Relaxed structures: Pmc21 ScAlN2(110) [wurtzite (10-10)] on R-3m SrZrN2(10-14)

2 cells of ScAlN2(110) on 3 of SrZrN2(10-14), with [1-10] along [20-2-1]; the film is strained by +4.3% and +2.5% in the plane and −4.3% along its normal. The learned potential PET-MAD placed the film on the substrate, for up to three pairs of terminations. DFT then relaxed up to 6 Å on each side of the interface, with the rest of the substrate held and the rest of the film rigid, and the same atoms of each slab alone.

The interface (28 Al, 116 N, 28 Sc, 30 Sr and 30 Zr atoms), relaxed in r2SCAN+rVV10:
232
Lattice="0 7.0762 0 -10.1092 0 0 0 0 56" pbc="T T F"
Sr -8.425 6.736 6.913
Sr -5.055 6.736 6.913
Sr -1.685 6.736 6.913
N -6.747 1.75 7.135
N -3.377 1.75 7.135
N -0.007 1.75 7.135
Zr -8.423 3.191 7.344
Zr -5.053 3.191 7.344
Zr -1.683 3.191 7.344
N -6.745 4.767 7.353
N -3.376 4.767 7.353
N -0.006 4.767 7.353
N -8.426 3.311 9.423
N -5.057 3.311 9.423
N -1.687 3.311 9.423
Zr -6.74 4.92 9.545
Zr -3.371 4.92 9.545
Zr -0.001 4.92 9.545
Sr -10.108 1.275 9.584
Sr -6.738 1.275 9.584
Sr -3.368 1.275 9.584
N -8.426 6.377 9.709
N -5.056 6.377 9.709
N -1.687 6.377 9.709
N -6.74 4.934 11.839
N -3.37 4.934 11.839
N 0 4.934 11.839
Sr -8.424 2.919 12
Sr -5.055 2.919 12
Sr -1.685 2.919 12
Zr -8.424 6.458 12
Zr -5.055 6.458 12
Zr -1.685 6.458 12
N -6.74 0.905 12.162
N -3.37 0.905 12.162
N 0 0.905 12.162
N -8.424 6.538 14.276
N -5.055 6.538 14.276
N -1.685 6.538 14.276
Zr -6.74 0.986 14.438
Zr -3.37 0.986 14.438
Zr 0 0.986 14.438
Sr -6.74 4.524 14.438
Sr -3.37 4.524 14.438
Sr 0 4.524 14.438
N -8.424 2.51 14.599
N -5.055 2.51 14.599
N -1.685 2.51 14.599
N -6.74 1.067 16.714
N -3.37 1.067 16.714
N 0 1.067 16.714
Zr -8.424 2.591 16.875
Zr -5.055 2.591 16.875
Zr -1.685 2.591 16.875
Sr -8.424 6.129 16.875
Sr -5.055 6.129 16.875
Sr -1.685 6.129 16.875
N -6.74 4.115 17.036
N -3.37 4.115 17.036
N 0 4.115 17.036
N -8.424 2.671 19.151
N -5.055 2.671 19.151
N -1.685 2.671 19.151
Sr -6.74 0.657 19.313
Sr -3.37 0.657 19.313
Sr 0 0.657 19.313
Zr -6.74 4.195 19.313
Zr -3.37 4.195 19.313
Zr 0 4.195 19.313
N -8.424 5.719 19.474
N -5.055 5.719 19.474
N -1.685 5.719 19.474
N -6.74 4.276 21.589
N -3.37 4.276 21.589
N 0 4.276 21.589
Sr -8.424 2.262 21.75
Sr -5.055 2.262 21.75
Sr -1.685 2.262 21.75
Zr -8.424 5.8 21.75
Zr -5.055 5.8 21.75
Zr -1.685 5.8 21.75
N -6.74 0.248 21.912
N -3.37 0.248 21.912
N 0 0.248 21.912
N -8.424 5.881 24.026
N -5.055 5.881 24.026
N -1.685 5.881 24.026
Zr -6.74 0.329 24.188
Zr -3.37 0.329 24.188
Zr 0 0.329 24.188
Sr -6.74 3.867 24.188
Sr -3.37 3.867 24.188
Sr 0 3.867 24.188
N -8.424 1.853 24.349
N -5.055 1.853 24.349
N -1.685 1.853 24.349
N -3.371 0.413 26.449
N -6.742 0.426 26.465
N 0 0.415 26.472
Zr -8.402 1.857 26.584
Zr -1.679 1.851 26.642
Sr -8.419 5.516 26.552
Zr -5.056 1.858 26.664
N -0.041 3.492 26.705
Sr -5.061 5.545 26.75
Sr -1.705 5.541 26.711
N -6.714 3.473 26.77
N -3.407 3.508 26.876
N -8.443 2.087 28.739
N -1.649 2.042 28.79
Zr -10.063 3.544 28.766
N -4.997 1.972 28.863
Zr -3.412 3.426 28.934
Zr -6.869 3.57 28.857
N -8.424 5.003 28.9
Sr -9.979 0.087 29.3
Sr -6.82 0.053 29.41
N -5.103 4.942 29.443
N -1.484 5.034 29.408
Sr -3.324 0.049 29.61
Sc -1.078 4.959 31.507
N -7.629 1.167 31.64
Sc -5.459 4.923 31.628
N -2.613 1.11 31.767
N -7.523 5.021 31.989
Al -5.901 1.37 32.104
Al -0.865 1.35 32.083
N -2.999 4.983 32.145
N -0.078 6.77 32.317
Sc -8.221 3.111 32.397
N -0.347 3.08 32.474
Al -8.252 6.667 32.521
N -5.12 6.865 32.497
N -5.314 2.999 32.612
Sc -3.216 2.955 32.584
Al -3.27 6.746 32.766
N -7.725 2.912 34.425
Al -0.752 3.077 34.427
Sc -0.573 6.659 34.436
N -2.63 2.904 34.523
Al -5.84 3.063 34.451
Sc -5.809 6.662 34.467
N -7.961 6.78 34.48
N -2.752 6.794 34.584
N -5.206 1.45 35.243
N -0.139 1.473 35.217
Sc -8.232 4.756 35.224
Sc -3.182 4.784 35.224
Al -8.354 1.397 35.317
N -5.378 4.742 35.281
N -0.29 4.731 35.277
Al -3.287 1.374 35.367
N -7.915 1.446 37.205
Sc -5.737 1.398 37.217
N -2.86 1.446 37.205
Sc -0.682 1.398 37.217
N -7.711 4.684 37.222
N -2.657 4.684 37.222
Al -5.818 4.795 37.159
Al -0.763 4.795 37.159
N -5.186 3.242 38.022
N -0.132 3.242 38.022
Sc -8.263 6.529 38.027
N -5.384 6.48 38.037
Sc -3.208 6.529 38.027
N -0.329 6.48 38.037
Al -8.346 3.131 38.084
Al -3.291 3.131 38.084
Al -5.818 6.492 39.931
Al -0.763 6.492 39.931
N -7.915 3.142 39.977
Sc -5.737 3.094 39.989
N -2.86 3.142 39.977
Sc -0.682 3.094 39.989
N -7.711 6.38 39.994
N -2.657 6.38 39.994
Sc -8.263 1.149 40.799
N -5.384 1.1 40.809
Sc -3.208 1.149 40.799
N -0.329 1.1 40.809
N -5.186 4.938 40.794
N -0.132 4.938 40.794
Al -8.346 4.827 40.856
Al -3.291 4.827 40.856
Al -5.818 1.112 42.703
Al -0.763 1.112 42.703
N -7.915 4.839 42.749
N -2.86 4.839 42.749
N -7.711 1 42.766
N -2.657 1 42.766
Sc -5.737 4.79 42.761
Sc -0.682 4.79 42.761
Sc -8.263 2.846 43.571
N -5.384 2.797 43.581
Sc -3.208 2.846 43.571
N -0.329 2.797 43.581
Al -8.346 6.524 43.628
Al -3.291 6.524 43.628
N -5.186 6.635 43.566
N -0.132 6.635 43.566
N -7.708 2.761 45.545
N -2.653 2.761 45.545
Al -5.804 2.855 45.459
Al -0.75 2.855 45.459
N -7.901 6.588 45.521
N -2.846 6.588 45.521
Sc -5.716 6.543 45.559
Sc -0.662 6.543 45.559
N -5.175 1.327 46.333
N -0.12 1.327 46.333
N -5.353 4.536 46.286
N -0.298 4.536 46.286
Sc -8.256 4.628 46.278
Sc -3.201 4.628 46.278
Al -8.352 1.189 46.353
Al -3.298 1.189 46.353
Al -5.753 4.599 48.231
Al -0.699 4.599 48.231
N -7.897 1.236 48.264
Sc -5.713 1.24 48.336
N -2.843 1.236 48.264
Sc -0.659 1.24 48.336
N -7.668 4.545 48.296
N -2.613 4.545 48.296
Al -8.444 2.946 48.758
Al -3.389 2.946 48.758
N -5.232 6.318 48.843
N -0.177 6.318 48.843
N -5.136 3.065 49.087
N -0.081 3.065 49.087
Sc -8.325 6.375 49.063
Sc -3.27 6.375 49.063

The strained slab of Pmc21 ScAlN2(110) [wurtzite (10-10)] alone (28 Al, 56 N and 28 Sc atoms), relaxed in r2SCAN+rVV10:
112
Lattice="0 7.0762 0 -10.1092 0 0 0 0 30.72" pbc="T T F"
N -7.653 1.162 6.681
N -2.598 1.162 6.681
Sc -5.79 4.928 6.706
Sc -0.736 4.928 6.705
N -7.745 4.989 6.94
N -2.692 4.989 6.94
Al -5.906 1.284 7.001
Al -0.851 1.284 7.001
Sc -8.227 2.991 7.423
Sc -3.173 2.99 7.424
N -5.349 2.995 7.493
N -0.295 2.996 7.493
Al -8.277 6.707 7.532
Al -3.223 6.707 7.532
N -5.132 6.758 7.46
N -0.078 6.758 7.46
N -7.696 2.901 9.427
N -2.642 2.901 9.427
Al -5.817 3.038 9.402
Al -0.762 3.038 9.402
Sc -5.713 6.67 9.473
Sc -0.657 6.67 9.473
N -7.868 6.768 9.477
N -2.813 6.768 9.477
N -5.178 1.465 10.213
N -0.123 1.465 10.213
N -5.355 4.714 10.233
N -0.3 4.714 10.233
Sc -8.222 4.758 10.188
Sc -3.167 4.758 10.188
Al -8.329 1.372 10.295
Al -3.274 1.372 10.295
Al -5.804 4.784 12.125
Al -0.75 4.784 12.125
N -7.902 1.435 12.171
Sc -5.723 1.387 12.183
N -2.847 1.435 12.171
Sc -0.669 1.387 12.183
N -7.698 4.673 12.188
N -2.643 4.673 12.188
Al -8.332 3.12 13.05
Al -3.278 3.12 13.05
N -5.173 3.231 12.988
N -0.119 3.231 12.988
Sc -8.25 6.518 12.993
N -5.37 6.469 13.003
Sc -3.195 6.518 12.993
N -0.316 6.469 13.003
N -7.902 3.132 14.943
N -2.847 3.132 14.943
Al -5.804 6.481 14.897
Al -0.75 6.481 14.897
Sc -5.723 3.083 14.955
Sc -0.669 3.083 14.955
N -7.698 6.369 14.96
N -2.643 6.369 14.96
Sc -8.25 1.138 15.765
N -5.37 1.089 15.775
Sc -3.195 1.138 15.765
N -0.316 1.089 15.775
Al -8.332 4.817 15.822
Al -3.278 4.817 15.822
N -5.173 4.928 15.76
N -0.119 4.928 15.76
N -7.698 0.989 17.732
N -2.643 0.989 17.732
Al -5.804 1.101 17.669
Al -0.75 1.101 17.669
N -7.902 4.828 17.715
Sc -5.723 4.779 17.727
N -2.847 4.828 17.715
Sc -0.669 4.779 17.727
Sc -8.25 2.835 18.537
N -5.37 2.786 18.547
Sc -3.195 2.835 18.537
N -0.316 2.786 18.547
N -5.173 6.624 18.532
N -0.119 6.624 18.532
Al -8.332 6.513 18.594
Al -3.278 6.513 18.594
Al -5.791 2.844 20.425
Al -0.736 2.844 20.425
N -7.694 2.751 20.511
N -2.64 2.751 20.511
Sc -5.703 6.532 20.525
Sc -0.648 6.532 20.525
N -7.887 6.577 20.487
N -2.833 6.577 20.487
Sc -8.242 4.617 21.243
Sc -3.188 4.617 21.243
Al -8.339 1.178 21.319
Al -3.284 1.178 21.319
N -5.162 1.316 21.299
N -0.107 1.316 21.299
N -5.34 4.525 21.252
N -0.285 4.525 21.252
N -7.884 1.225 23.23
N -2.829 1.225 23.23
Al -5.74 4.588 23.197
Al -0.685 4.588 23.197
Sc -5.7 1.229 23.302
Sc -0.645 1.229 23.302
N -7.654 4.534 23.262
N -2.6 4.534 23.262
Al -8.43 2.935 23.724
Al -3.376 2.935 23.724
N -5.218 6.308 23.809
N -0.164 6.308 23.809
Sc -8.311 6.364 24.029
Sc -3.257 6.364 24.029
N -5.122 3.054 24.053
N -0.068 3.054 24.053
